Relaxed surfaces of Na5TlCo2Hf2V6O24 (C2)

Miller indices refer to the conventional cell with roughly a = 12.5 Å, b = 13.1 Å, c = 6.9 Å, beta = 112.2°. A slab's termination, or an adsorbate's site, needn't be the most stable one. Unless it was free, the lattice is the bulk crystal's, which may come from another functional.

A (001) slab (8 Co, 8 Hf, 20 Na, 96 O, 4 Tl and 24 V atoms, net moment 28 μB), relaxed in r2SCAN with the first 90 atoms held:
160
Lattice="12.5305 0 0 0 13.1123 0 0 0 27.8262" pbc="T T F"
Na 0 0.288 10.707
O 4.922 1.781 10.72
O 7.608 1.781 10.693
V 6.265 2.794 10.707
Na 0 3.525 10.707
Na 6.265 6.844 10.707
O 1.343 8.337 10.693
O 11.187 8.337 10.72
V 0 9.35 10.707
Na 6.265 10.082 10.707
O 1.337 5.427 11.09
O 7.603 11.983 11.09
O 8.916 4.177 11.303
O 2.65 10.733 11.303
V 2.928 5.173 11.409
V 9.193 11.729 11.409
O 9.984 0.114 11.477
Co 9.454 2.121 11.468
O 3.718 6.67 11.477
Co 3.188 8.677 11.468
O 1.837 2.192 11.575
O 8.102 8.748 11.575
O 6.273 3.784 12.151
O 0.008 10.34 12.151
Na 5.623 0.03 12.304
Na 11.888 6.586 12.304
O 11.147 2.663 12.528
O 4.882 9.219 12.528
O 7.525 6.382 12.862
O 1.26 12.939 12.862
V 2.063 1.392 13.046
O 3.096 4.431 13
V 8.328 7.948 13.046
O 9.362 10.988 13
Hf 7.972 4.402 13.161
Hf 1.707 10.958 13.161
O 3.655 1.125 13.369
O 8.479 2.34 13.441
O 9.92 7.682 13.369
O 2.214 8.896 13.441
O 0.038 4.714 13.809
O 6.304 11.27 13.809
Tl 11.202 0.131 13.913
Na 4.936 3.041 13.913
V 11.202 3.643 13.913
Tl 4.936 6.687 13.913
Na 11.202 9.598 13.913
V 4.936 10.199 13.913
O 9.834 4.714 14.017
O 3.569 11.27 14.017
O 1.394 2.34 14.385
O 7.659 8.896 14.385
O 6.218 1.125 14.458
O 12.483 7.682 14.458
Hf 1.9 4.402 14.665
Hf 8.165 10.958 14.665
V 7.81 1.392 14.78
O 6.776 4.431 14.826
V 1.544 7.948 14.78
O 0.511 10.988 14.826
O 2.347 6.382 14.964
O 8.612 12.939 14.964
O 11.256 2.663 15.299
O 4.991 9.219 15.299
Na 4.25 0.03 15.523
Na 10.515 6.586 15.523
O 3.599 3.784 15.676
O 9.865 10.34 15.676
O 12.419 0.114 16.349
O 8.036 2.192 16.251
O 6.154 6.67 16.349
O 1.77 8.748 16.251
Co 0.419 2.121 16.358
V 6.945 5.173 16.417
Co 6.684 8.677 16.358
V 0.679 11.729 16.417
O 0.957 4.177 16.523
O 7.222 10.733 16.523
O 8.535 5.427 16.736
O 2.27 11.983 16.736
Na 9.873 0.288 17.12
O 2.264 1.781 17.134
O 4.951 1.781 17.106
V 3.607 2.794 17.12
Na 9.873 3.525 17.12
Na 3.607 6.844 17.12
O 8.529 8.337 17.134
O 11.216 8.337 17.106
V 9.873 9.35 17.12
Na 3.607 10.082 17.12
O 10.025 10.727 7.025
Tl 2.255 0.979 7.21
V 8.374 10.124 7.509
O 4.733 5.995 7.77
Na 1.669 9.655 7.898
O 7.269 11.258 7.862
O 4.139 2.189 7.989
O 2.378 7.593 7.998
O 11.475 0.347 8.101
O 2.229 4.162 8.126
V 4.016 7.496 8.309
O 9.772 3.522 8.431
Hf 4.329 4.058 8.372
O 3.22 11 8.493
Hf 10.978 11.561 8.477
O 8.963 0.823 8.622
V 10.296 1.731 8.58
O 8.405 8.834 8.612
O 1.621 3.027 8.861
Na 0.962 5.96 8.882
Na 6.667 0.011 9.19
O 12.472 10.404 9.184
O 6.197 3.794 9.288
O 8.864 6.256 9.556
O 4.626 8.328 9.672
O 2.425 0.158 9.774
V 9.648 4.772 9.779
Co 3.058 2.116 9.905
V 3.315 11.783 9.943
O 9.918 10.947 9.991
O 10.921 1.944 10.109
O 11.189 5.21 10.131
Co 9.316 8.097 10.091
O 3.731 4.132 10.277
O 4.923 12.015 10.338
O 11.218 5.461 17.493
O 12.409 10.688 17.551
Co 6.824 1.546 17.738
O 5.215 8.5 17.718
O 4.946 11.764 17.694
O 6.221 4.389 17.834
V 0.296 5.228 17.883
Co 0.549 8.673 17.923
V 6.487 11.328 18.047
O 1.188 6.714 18.052
O 11.518 1.777 18.15
O 7.266 12.815 18.274
O 9.942 10.349 18.54
O 3.665 3.847 18.643
Na 9.461 6.573 18.636
Na 2.644 12.51 18.947
O 1.986 9.583 18.965
O 7.768 2.285 19.199
O 7.172 7.38 19.201
V 5.838 8.286 19.247
O 0.393 4.447 19.336
Hf 5.159 5.002 19.35
O 6.364 10.078 19.396
V 12.124 0.942 19.514
Hf 11.809 10.614 19.456
O 4.663 6.902 19.728
O 1.378 10.717 19.704
O 1.23 1.033 19.828
O 12.004 8.741 19.835
Na 1.939 3.096 19.928
O 8.87 4.716 19.98
O 11.402 12.553 20.047
V 7.772 3.57 20.311
Tl 1.36 7.533 20.616
O 6.115 4.158 20.794

A (001) slab (8 Co, 8 Hf, 20 Na, 96 O, 4 Tl and 24 V atoms, net moment 28 μB), relaxed in r2SCAN with the first 90 atoms held:
160
Lattice="12.5305 0 0 0 13.1123 0 0 0 27.8262" pbc="T T F"
O 7.608 1.781 9.446
O 1.343 8.337 9.446
Na 0 0.288 9.46
O 4.922 1.781 9.474
V 6.265 2.794 9.46
Na 0 3.525 9.46
Na 6.265 6.844 9.46
O 11.187 8.337 9.474
V 0 9.35 9.46
Na 6.265 10.082 9.46
O 1.337 5.427 9.843
O 7.603 11.983 9.843
O 8.916 4.177 10.057
O 2.65 10.733 10.057
O 9.984 0.114 10.23
Co 9.454 2.121 10.222
V 2.928 5.173 10.163
O 3.718 6.67 10.23
Co 3.188 8.677 10.222
V 9.193 11.729 10.163
O 1.837 2.192 10.329
O 8.102 8.748 10.329
O 6.273 3.784 10.904
O 0.008 10.34 10.904
Na 5.623 0.03 11.057
Na 11.888 6.586 11.057
O 11.147 2.663 11.281
O 4.882 9.219 11.281
O 7.525 6.382 11.615
O 1.26 12.939 11.615
V 2.063 1.392 11.8
O 3.096 4.431 11.753
V 8.328 7.948 11.8
O 9.362 10.988 11.753
Hf 7.972 4.402 11.915
Hf 1.707 10.958 11.915
O 3.655 1.125 12.122
O 9.92 7.682 12.122
O 8.479 2.34 12.195
O 2.214 8.896 12.195
O 0.038 4.714 12.563
O 6.304 11.27 12.563
Tl 11.202 0.131 12.667
Na 4.936 3.041 12.667
V 11.202 3.643 12.667
Tl 4.936 6.687 12.667
Na 11.202 9.598 12.667
V 4.936 10.199 12.667
O 9.834 4.714 12.77
O 3.569 11.27 12.77
O 1.394 2.34 13.138
O 7.659 8.896 13.138
O 6.218 1.125 13.211
O 12.483 7.682 13.211
Hf 1.9 4.402 13.418
Hf 8.165 10.958 13.418
V 7.81 1.392 13.533
V 1.544 7.948 13.533
O 6.776 4.431 13.58
O 0.511 10.988 13.58
O 2.347 6.382 13.718
O 8.612 12.939 13.718
O 11.256 2.663 14.052
O 4.991 9.219 14.052
Na 4.25 0.03 14.276
Na 10.515 6.586 14.276
O 3.599 3.784 14.429
O 9.865 10.34 14.429
O 8.036 2.192 15.004
O 1.77 8.748 15.004
O 12.419 0.114 15.103
Co 0.419 2.121 15.112
O 6.154 6.67 15.103
Co 6.684 8.677 15.112
V 6.945 5.173 15.17
V 0.679 11.729 15.17
O 0.957 4.177 15.276
O 7.222 10.733 15.276
O 8.535 5.427 15.49
O 2.27 11.983 15.49
Na 9.873 0.288 15.873
O 2.264 1.781 15.887
O 4.951 1.781 15.859
V 3.607 2.794 15.873
Na 9.873 3.525 15.873
Na 3.607 6.844 15.873
O 8.529 8.337 15.887
O 11.216 8.337 15.859
V 9.873 9.35 15.873
Na 3.607 10.082 15.873
O 9.989 10.842 5.831
Tl 2.262 0.96 5.965
V 8.372 10.112 6.269
O 4.689 6.037 6.55
O 4.135 2.219 6.737
O 2.36 7.688 6.743
Na 1.553 9.745 6.656
O 7.201 11.164 6.654
O 11.638 0.502 6.781
O 2.23 4.186 6.898
Hf 4.323 4.083 7.132
V 3.992 7.558 7.07
O 9.654 3.295 7.214
O 3.198 10.996 7.246
O 8.451 8.774 7.31
Hf 10.81 11.754 7.301
V 10.363 1.607 7.402
O 9.306 0.28 7.538
O 1.627 3.042 7.618
Na 0.99 6.011 7.633
O 6.204 3.805 8.049
O 12.367 10.514 8.021
Na 6.705 13.068 7.971
O 8.852 6.208 8.289
O 2.432 0.166 8.523
V 9.592 4.705 8.491
O 4.612 8.356 8.45
Co 3.054 2.124 8.652
V 3.307 11.782 8.695
O 11.154 5.108 8.752
Co 9.326 8.099 8.835
O 9.859 10.856 8.796
O 11.014 1.906 8.89
O 3.74 4.129 9.04
O 4.918 12.011 9.083
O 11.22 5.455 16.252
O 12.397 10.686 16.293
O 5.124 8.463 16.443
Co 6.812 1.543 16.498
O 6.279 4.3 16.537
V 0.301 5.227 16.639
O 4.984 11.664 16.582
Co 0.553 8.681 16.68
O 1.176 6.723 16.809
V 6.546 11.261 16.842
O 11.525 1.799 16.884
O 7.286 12.764 17.044
O 3.771 3.958 17.313
O 9.933 10.362 17.285
Na 9.432 6.512 17.363
O 1.98 9.598 17.714
Na 2.618 12.566 17.7
O 6.832 6.836 17.795
V 5.774 8.163 17.932
O 7.685 2.218 18.024
Hf 5.328 5.198 18.033
O 0.412 4.441 18.088
O 6.484 9.852 18.12
Hf 11.814 10.639 18.201
V 12.146 1 18.264
O 1.377 10.742 18.434
O 1.248 1.13 18.591
O 4.499 7.057 18.552
O 12.001 8.775 18.597
Na 2.055 3.187 18.677
O 8.937 4.607 18.679
O 11.449 12.591 18.785
V 7.766 3.555 19.065
Tl 1.341 7.511 19.365
O 6.15 4.286 19.503

A (001) slab with OH added as an adsorbate (8 Co, 1 H, 8 Hf, 20 Na, 97 O, 4 Tl and 24 V atoms, net moment 29 μB), relaxed in r2SCAN with the first 49 atoms held:
162
Lattice="12.5305 0 0 0 13.1123 0 0 0 27.8262" pbc="T T F"
O 9.989 10.842 5.827
Tl 2.262 0.96 5.961
V 8.372 10.112 6.266
O 4.689 6.037 6.546
O 4.135 2.219 6.733
O 2.36 7.688 6.739
Na 1.553 9.745 6.653
O 7.201 11.164 6.65
O 11.638 0.502 6.777
O 2.23 4.186 6.894
Hf 4.323 4.083 7.128
V 3.992 7.558 7.066
O 9.654 3.295 7.21
O 3.198 10.996 7.243
O 8.451 8.774 7.306
Hf 10.81 11.754 7.297
V 10.363 1.607 7.399
O 9.306 0.28 7.535
O 1.627 3.042 7.614
Na 0.99 6.011 7.629
O 6.204 3.805 8.045
O 12.367 10.514 8.017
Na 6.705 13.068 7.967
O 8.852 6.208 8.285
O 4.612 8.356 8.446
O 2.432 0.166 8.519
V 9.592 4.705 8.487
Co 3.054 2.124 8.648
O 11.154 5.108 8.748
V 3.307 11.782 8.691
Co 9.326 8.099 8.831
O 9.859 10.856 8.792
O 11.014 1.906 8.887
O 3.74 4.129 9.037
O 4.918 12.011 9.079
O 7.608 1.781 9.442
O 1.343 8.337 9.442
Na 0 0.288 9.456
O 4.922 1.781 9.47
V 6.265 2.794 9.456
Na 0 3.525 9.456
Na 6.265 6.844 9.456
O 11.187 8.337 9.47
V 0 9.35 9.456
Na 6.265 10.082 9.456
O 1.337 5.427 9.84
O 7.603 11.983 9.84
O 8.916 4.177 10.053
O 2.65 10.733 10.053
Co 3.242 8.673 10.058
V 2.914 5.144 10.246
O 7.994 8.517 10.183
V 9.164 11.709 10.194
O 3.683 6.655 10.269
O 9.964 0.076 10.422
Co 9.419 2.025 10.405
O 1.844 2.218 10.354
O 6.279 3.753 10.94
O 12.514 10.289 10.899
Na 11.91 6.512 10.999
Na 5.553 0.066 11.052
O 4.848 9.247 11.144
O 11.126 2.643 11.414
O 1.24 12.968 11.583
O 7.497 6.31 11.686
O 9.255 10.84 11.727
V 2.052 1.417 11.82
V 8.28 7.867 11.759
Hf 1.725 10.996 11.846
Hf 7.982 4.31 11.918
O 3.049 4.478 11.867
O 9.88 7.636 12.019
O 3.644 1.126 12.142
O 8.476 2.293 12.282
O 2.172 8.935 12.272
V 4.899 10.213 12.542
O 6.271 11.267 12.491
O 0.062 4.752 12.594
Na 4.932 3.03 12.733
O 9.858 4.742 12.743
Tl 4.824 6.651 12.677
Na 11.146 9.596 12.66
V 11.224 3.689 12.754
O 3.549 11.294 12.755
Tl 11.116 0.237 12.867
O 7.616 8.861 13.05
O 12.41 7.668 13.149
O 1.42 2.362 13.193
Hf 8.101 10.927 13.412
O 6.181 1.194 13.5
V 1.457 7.943 13.526
O 0.48 11.104 13.496
O 6.85 4.227 13.619
Hf 1.848 4.367 13.566
V 7.815 1.378 13.699
O 8.495 12.858 13.687
O 2.275 6.4 13.758
O 4.981 9.205 13.892
O 11.326 2.839 14.22
Na 4.264 0.057 14.348
Na 10.612 6.494 14.362
O 9.757 10.253 14.401
O 3.611 3.77 14.576
O 6.448 6.67 14.735
Co 6.654 8.586 14.892
O 0.066 0.301 15.068
V 7.109 5.161 15.071
O 1.598 8.684 15.055
V 0.69 11.853 15.054
O 8.256 1.992 15.177
O 7.046 10.6 15.302
Co 0.339 2.228 15.399
O 0.958 4.351 15.435
O 8.714 5.346 15.352
O 2.286 11.995 15.428
Na 3.394 9.989 15.53
O 8.423 8.35 15.924
O 11.134 8.344 15.924
V 9.769 9.357 15.898
Na 3.027 6.815 16.012
V 3.667 2.965 16.116
O 4.897 1.816 16.162
Na 9.925 3.489 16.161
O 4.972 8.229 16.246
O 12.313 10.826 16.18
O 2.235 2.103 16.293
O 6.302 4.493 16.497
O 4.738 11.529 16.455
O 11.198 5.42 16.599
Co 0.408 8.718 16.674
V 6.264 11.082 16.82
Na 8.962 0.437 16.878
V 0.291 5.246 16.882
O 11.601 1.95 17.026
O 1.005 6.853 17.067
O 9.8 10.446 17.253
Na 9.219 6.431 17.35
O 6.959 12.505 17.378
O 3.788 4.18 17.464
O 1.759 9.755 17.614
Na 2.736 12.856 17.635
Co 5.921 1.06 17.657
O 6.79 6.871 17.768
V 5.594 8.089 17.775
Hf 5.414 5.227 18.08
O 6.157 9.753 18.106
Hf 11.661 10.806 18.059
O 7.572 1.881 18.267
O 0.586 4.425 18.281
O 1.321 10.88 18.307
V 12.011 1.062 18.424
O 8.976 4.288 18.403
O 4.415 7.04 18.544
O 11.919 8.975 18.584
O 4.349 1.057 18.735
Na 2.24 2.902 18.719
O 11.149 12.663 18.738
O 1.072 1.005 18.839
V 7.776 3.383 19.036
O 6.286 4.268 19.523
Tl 1.021 7.506 19.539
H 4.504 0.795 19.647

A (001) slab (8 Co, 8 Hf, 20 Na, 96 O, 4 Tl and 24 V atoms, net moment 28 μB), relaxed in r2SCAN with the first 49 atoms held:
160
Lattice="12.5305 0 0 0 13.1123 0 0 0 27.8262" pbc="T T F"
O 9.989 10.842 5.827
Tl 2.262 0.96 5.961
V 8.372 10.112 6.266
O 4.689 6.037 6.546
O 4.135 2.219 6.733
O 2.36 7.688 6.739
Na 1.553 9.745 6.653
O 7.201 11.164 6.65
O 11.638 0.502 6.777
O 2.23 4.186 6.894
Hf 4.323 4.083 7.128
V 3.992 7.558 7.066
O 9.654 3.295 7.21
O 3.198 10.996 7.243
O 8.451 8.774 7.306
Hf 10.81 11.754 7.297
V 10.363 1.607 7.399
O 9.306 0.28 7.535
O 1.627 3.042 7.614
Na 0.99 6.011 7.629
O 6.204 3.805 8.045
O 12.367 10.514 8.017
Na 6.705 13.068 7.967
O 8.852 6.208 8.285
O 4.612 8.356 8.446
O 2.432 0.166 8.519
V 9.592 4.705 8.487
Co 3.054 2.124 8.648
O 11.154 5.108 8.748
V 3.307 11.782 8.691
Co 9.326 8.099 8.831
O 9.859 10.856 8.792
O 11.014 1.906 8.887
O 3.74 4.129 9.037
O 4.918 12.011 9.079
O 7.608 1.781 9.442
O 1.343 8.337 9.442
Na 0 0.288 9.456
O 4.922 1.781 9.47
V 6.265 2.794 9.456
Na 0 3.525 9.456
Na 6.265 6.844 9.456
O 11.187 8.337 9.47
V 0 9.35 9.456
Na 6.265 10.082 9.456
O 1.337 5.427 9.84
O 7.603 11.983 9.84
O 8.916 4.177 10.053
O 2.65 10.733 10.053
Co 3.236 8.664 10.084
V 2.914 5.134 10.248
O 8.01 8.535 10.194
V 9.164 11.711 10.195
O 3.687 6.642 10.282
O 9.958 0.081 10.432
Co 9.42 2.028 10.402
O 1.812 2.225 10.366
O 6.286 3.769 10.937
O 12.505 10.286 10.899
Na 5.516 0.045 11.03
Na 11.94 6.518 10.997
O 4.861 9.216 11.157
O 11.116 2.639 11.437
O 1.217 12.966 11.579
O 7.502 6.335 11.687
O 9.253 10.843 11.731
V 2.025 1.414 11.821
V 8.29 7.893 11.77
Hf 1.72 10.992 11.833
Hf 7.98 4.349 11.906
O 3.058 4.453 11.87
O 9.886 7.652 12.04
O 3.62 1.119 12.118
O 2.199 8.919 12.206
O 8.446 2.308 12.3
O 6.252 11.251 12.481
O 0.075 4.731 12.645
V 4.886 10.193 12.552
Na 4.894 3.058 12.663
O 9.86 4.737 12.742
Tl 4.837 6.658 12.674
Na 11.155 9.622 12.719
O 3.549 11.293 12.722
V 11.224 3.679 12.781
Tl 11.1 0.227 12.914
O 12.434 7.678 13.121
O 7.626 8.877 13.072
O 1.428 2.35 13.228
O 6.108 1.166 13.361
Hf 8.088 10.936 13.404
V 1.491 7.939 13.48
O 0.472 11.1 13.473
V 7.715 1.384 13.635
O 6.857 4.247 13.617
Hf 1.881 4.353 13.584
O 8.42 12.91 13.609
O 2.291 6.383 13.752
O 4.956 9.199 13.917
Na 4.175 0.008 14.248
O 11.292 2.81 14.24
Na 10.633 6.538 14.319
O 9.729 10.366 14.45
O 3.67 3.754 14.622
O 6.473 6.695 14.753
Co 6.652 8.62 14.918
O 1.648 8.713 14.977
V 0.744 11.847 15.023
O 0.138 0.308 15.058
V 7.134 5.183 15.067
O 7.978 1.973 15.227
O 8.738 5.354 15.343
O 6.954 10.662 15.25
O 2.358 11.984 15.348
Co 0.392 2.233 15.37
O 1.008 4.257 15.455
Na 3.378 9.975 15.741
Na 3.102 6.863 15.947
O 11.067 8.396 15.906
O 8.377 8.522 16.019
V 9.773 9.48 15.965
V 3.795 2.971 16.172
Na 9.994 3.449 16.222
O 12.418 10.815 16.151
O 5.045 1.82 16.272
O 5.03 8.237 16.307
O 2.398 2.085 16.368
O 11.228 5.476 16.421
O 6.348 4.465 16.491
Co 0.418 8.671 16.565
O 4.742 11.587 16.587
Co 6.868 1.385 16.681
V 0.297 5.279 16.818
V 6.296 11.147 16.812
O 1.082 6.833 16.95
O 11.842 1.955 17.091
O 7.083 12.587 17.218
Na 9.362 6.553 17.291
O 9.923 10.576 17.31
O 3.882 4.177 17.538
Na 2.747 12.708 17.556
O 6.905 6.856 17.739
O 1.873 9.684 17.677
V 5.733 8.105 17.803
Na 9.195 12.742 17.959
Hf 5.538 5.231 18.109
O 6.293 9.796 18.083
Hf 11.94 10.756 18.096
O 7.957 1.901 18.202
O 0.454 4.523 18.271
V 12.254 1.02 18.446
O 9.106 4.421 18.401
O 1.453 10.922 18.387
O 4.598 7.06 18.635
O 11.939 8.935 18.622
Na 2.085 3.147 18.653
O 11.362 12.635 18.797
O 1.321 1.037 18.879
V 7.994 3.407 19.012
O 6.443 4.194 19.48
Tl 1.36 7.857 19.46

A (001) slab with O2H added as an adsorbate (8 Co, 1 H, 8 Hf, 20 Na, 98 O, 4 Tl and 24 V atoms, net moment 27.2 μB), relaxed in r2SCAN with the first 49 atoms held:
163
Lattice="12.5305 0 0 0 13.1123 0 0 0 27.8262" pbc="T T F"
O 9.989 10.842 5.827
Tl 2.262 0.96 5.961
V 8.372 10.112 6.266
O 4.689 6.037 6.546
O 4.135 2.219 6.733
O 2.36 7.688 6.739
Na 1.553 9.745 6.653
O 7.201 11.164 6.65
O 11.638 0.502 6.777
O 2.23 4.186 6.894
Hf 4.323 4.083 7.128
V 3.992 7.558 7.066
O 9.654 3.295 7.21
O 3.198 10.996 7.243
O 8.451 8.774 7.306
Hf 10.81 11.754 7.297
V 10.363 1.607 7.399
O 9.306 0.28 7.535
O 1.627 3.042 7.614
Na 0.99 6.011 7.629
O 6.204 3.805 8.045
O 12.367 10.514 8.017
Na 6.705 13.068 7.967
O 8.852 6.208 8.285
O 4.612 8.356 8.446
O 2.432 0.166 8.519
V 9.592 4.705 8.487
Co 3.054 2.124 8.648
O 11.154 5.108 8.748
V 3.307 11.782 8.691
Co 9.326 8.099 8.831
O 9.859 10.856 8.792
O 11.014 1.906 8.887
O 3.74 4.129 9.037
O 4.918 12.011 9.079
O 7.608 1.781 9.442
O 1.343 8.337 9.442
Na 0 0.288 9.456
O 4.922 1.781 9.47
V 6.265 2.794 9.456
Na 0 3.525 9.456
Na 6.265 6.844 9.456
O 11.187 8.337 9.47
V 0 9.35 9.456
Na 6.265 10.082 9.456
O 1.337 5.427 9.84
O 7.603 11.983 9.84
O 8.916 4.177 10.053
O 2.65 10.733 10.053
Co 3.237 8.665 10.072
V 2.915 5.143 10.244
O 7.995 8.512 10.19
V 9.164 11.706 10.196
O 3.687 6.651 10.278
O 9.96 0.076 10.433
Co 9.425 2.025 10.409
O 1.816 2.234 10.354
O 12.515 10.298 10.895
Na 5.555 0.057 11.018
O 6.281 3.739 10.954
Na 11.92 6.517 11.013
O 4.856 9.21 11.142
O 11.128 2.648 11.41
O 1.236 12.988 11.589
O 7.501 6.308 11.694
O 9.261 10.817 11.717
V 2.031 1.443 11.823
V 8.292 7.862 11.763
Hf 1.729 11.009 11.836
Hf 7.979 4.314 11.916
O 3.054 4.466 11.859
O 9.893 7.628 12.008
O 3.623 1.153 12.114
O 2.179 8.954 12.242
O 8.514 2.307 12.34
V 4.901 10.185 12.534
O 6.284 11.217 12.464
O 0.039 4.757 12.619
O 9.854 4.751 12.734
Tl 4.835 6.624 12.693
Na 11.15 9.615 12.666
O 3.571 11.297 12.713
Na 4.922 3.018 12.831
V 11.206 3.684 12.761
Tl 11.118 0.237 12.896
O 7.645 8.841 13.076
O 6.197 1.036 13.152
O 1.434 2.387 13.233
O 12.41 7.717 13.17
Hf 8.105 10.907 13.404
V 1.467 7.989 13.523
O 0.493 11.124 13.491
V 7.743 1.312 13.624
O 6.866 4.221 13.633
Hf 1.861 4.411 13.559
O 8.514 12.854 13.623
O 2.262 6.436 13.731
O 4.976 9.19 13.899
Na 4.23 0.017 14.175
O 11.276 2.804 14.218
Na 10.658 6.498 14.35
O 9.767 10.285 14.432
O 3.597 4.016 14.639
O 6.464 6.656 14.789
Co 6.646 8.587 14.909
O 1.634 8.75 15.032
V 0.766 11.878 15.035
O 0.132 0.321 15.062
V 7.159 5.152 15.081
O 7.82 1.834 15.243
Co 0.441 2.279 15.294
O 8.771 5.336 15.325
O 7.017 10.628 15.253
O 0.921 4.317 15.404
O 2.373 12.026 15.356
O 4.959 1.872 15.46
Na 3.453 9.965 15.61
V 9.772 9.423 15.946
Na 3.15 6.531 15.973
O 11.086 8.369 15.966
O 8.402 8.451 15.992
V 3.825 2.997 16.066
O 2.381 2.181 16.238
O 12.45 10.828 16.194
Na 9.966 3.43 16.258
O 4.992 8.21 16.305
O 6.44 4.407 16.52
O 4.757 11.583 16.49
O 11.218 5.441 16.592
Co 0.446 8.691 16.615
Co 6.478 1.443 16.7
V 6.303 11.16 16.788
V 0.311 5.244 16.854
O 11.808 2.006 17.019
O 1.072 6.826 16.978
O 7.03 12.613 17.205
Na 9.282 6.489 17.309
O 9.892 10.556 17.306
O 3.877 4.412 17.351
Na 3.059 13.084 17.453
O 4.784 1.843 17.746
O 6.89 6.871 17.716
O 2.003 9.84 17.661
Na 9.188 13.006 17.66
V 5.709 8.117 17.798
O 7.928 1.912 18.108
Hf 5.532 5.245 18.073
O 6.275 9.806 18.06
Hf 11.79 10.8 18.05
O 0.611 4.483 18.292
O 1.536 10.947 18.262
V 12.271 1.074 18.354
O 9.054 4.42 18.453
O 12.099 9.004 18.609
O 1.348 1.038 18.714
Na 2.348 3.09 18.682
O 4.61 7.092 18.682
O 11.354 12.693 18.725
V 7.93 3.361 18.977
O 4.469 2.021 19.174
H 5.176 2.636 19.453
O 6.328 4.093 19.452
Tl 1.138 7.375 19.465

A (001) slab with O2H added as an adsorbate (8 Co, 1 H, 8 Hf, 20 Na, 98 O, 4 Tl and 24 V atoms, net moment 29 μB), relaxed in r2SCAN with the first 49 atoms held:
163
Lattice="12.5305 0 0 0 13.1123 0 0 0 27.8262" pbc="T T F"
O 9.989 10.842 5.827
Tl 2.262 0.96 5.961
V 8.372 10.112 6.266
O 4.689 6.037 6.546
O 4.135 2.219 6.733
O 2.36 7.688 6.739
Na 1.553 9.745 6.653
O 7.201 11.164 6.65
O 11.638 0.502 6.777
O 2.23 4.186 6.894
Hf 4.323 4.083 7.128
V 3.992 7.558 7.066
O 9.654 3.295 7.21
O 3.198 10.996 7.243
O 8.451 8.774 7.306
Hf 10.81 11.754 7.297
V 10.363 1.607 7.399
O 9.306 0.28 7.535
O 1.627 3.042 7.614
Na 0.99 6.011 7.629
O 6.204 3.805 8.045
O 12.367 10.514 8.017
Na 6.705 13.068 7.967
O 8.852 6.208 8.285
O 4.612 8.356 8.446
O 2.432 0.166 8.519
V 9.592 4.705 8.487
Co 3.054 2.124 8.648
O 11.154 5.108 8.748
V 3.307 11.782 8.691
Co 9.326 8.099 8.831
O 9.859 10.856 8.792
O 11.014 1.906 8.887
O 3.74 4.129 9.037
O 4.918 12.011 9.079
O 7.608 1.781 9.442
O 1.343 8.337 9.442
Na 0 0.288 9.456
O 4.922 1.781 9.47
V 6.265 2.794 9.456
Na 0 3.525 9.456
Na 6.265 6.844 9.456
O 11.187 8.337 9.47
V 0 9.35 9.456
Na 6.265 10.082 9.456
O 1.337 5.427 9.84
O 7.603 11.983 9.84
O 8.916 4.177 10.053
O 2.65 10.733 10.053
Co 3.235 8.663 10.083
V 2.915 5.142 10.246
O 7.995 8.514 10.188
V 9.164 11.707 10.195
O 3.688 6.65 10.283
O 9.959 0.076 10.433
Co 9.425 2.025 10.411
O 1.817 2.233 10.352
O 12.516 10.3 10.893
Na 5.555 0.053 11.019
O 6.28 3.74 10.952
Na 11.914 6.509 11.002
O 4.859 9.209 11.147
O 11.126 2.648 11.412
O 1.234 12.988 11.585
O 7.498 6.309 11.69
O 9.26 10.817 11.716
V 2.03 1.442 11.821
V 8.291 7.863 11.76
Hf 1.729 11.01 11.837
Hf 7.979 4.316 11.915
O 3.054 4.461 11.859
O 9.891 7.625 12.004
O 3.621 1.148 12.112
O 2.181 8.949 12.223
O 8.51 2.309 12.34
V 4.903 10.182 12.541
O 6.284 11.217 12.471
O 0.04 4.752 12.615
O 9.853 4.754 12.732
Tl 4.839 6.621 12.7
Na 11.151 9.615 12.66
O 3.568 11.29 12.72
Na 4.92 3.016 12.833
V 11.205 3.686 12.761
Tl 11.116 0.239 12.898
O 6.191 1.036 13.148
O 12.408 7.701 13.128
O 7.651 8.842 13.077
O 1.436 2.385 13.232
Hf 8.108 10.908 13.405
V 1.46 7.977 13.494
O 0.489 11.129 13.486
V 7.737 1.313 13.622
O 6.861 4.224 13.629
Hf 1.863 4.406 13.561
O 8.508 12.856 13.623
O 2.264 6.433 13.719
O 4.982 9.185 13.903
Na 4.222 0.01 14.181
O 11.276 2.809 14.22
Na 10.65 6.51 14.347
O 9.78 10.304 14.424
O 3.593 4.016 14.648
O 6.483 6.661 14.788
Co 6.663 8.587 14.914
O 1.606 8.746 14.998
V 0.754 11.882 15.034
O 0.135 0.331 15.058
V 7.16 5.148 15.08
O 7.809 1.835 15.24
Co 0.437 2.286 15.301
O 8.772 5.319 15.33
O 7.025 10.614 15.258
O 0.915 4.333 15.406
O 2.361 12.014 15.364
O 4.95 1.863 15.46
Na 3.428 9.948 15.613
O 11.163 8.406 15.939
V 9.818 9.44 15.937
Na 3.147 6.509 15.965
O 8.463 8.447 15.976
V 3.821 2.991 16.075
O 2.371 2.186 16.246
O 12.408 10.848 16.18
Na 9.973 3.436 16.262
O 4.992 8.201 16.305
O 6.426 4.404 16.511
O 4.749 11.555 16.487
O 11.211 5.472 16.581
Co 0.479 8.732 16.636
Co 6.473 1.441 16.698
V 0.302 5.275 16.845
V 6.298 11.146 16.788
O 11.804 2.015 17.023
O 1.066 6.861 16.966
O 7.013 12.605 17.204
Na 9.271 6.492 17.319
O 9.905 10.564 17.288
O 3.87 4.41 17.355
Na 3.011 13.038 17.462
O 1.859 9.738 17.579
O 4.781 1.852 17.736
O 6.893 6.863 17.707
Na 9.177 12.979 17.655
V 5.711 8.107 17.796
O 7.931 1.901 18.1
Hf 5.528 5.236 18.072
O 6.279 9.795 18.061
Hf 11.824 10.821 18.071
O 0.596 4.514 18.281
O 1.467 10.872 18.28
V 12.248 1.084 18.364
O 9.055 4.409 18.444
O 12.02 8.985 18.58
O 1.326 1.032 18.719
Na 2.315 3.096 18.662
O 4.616 7.083 18.683
O 11.326 12.705 18.733
V 7.932 3.349 18.97
O 4.463 2.031 19.163
H 5.172 2.643 19.443
O 6.331 4.081 19.445
Tl 1.124 7.452 19.474
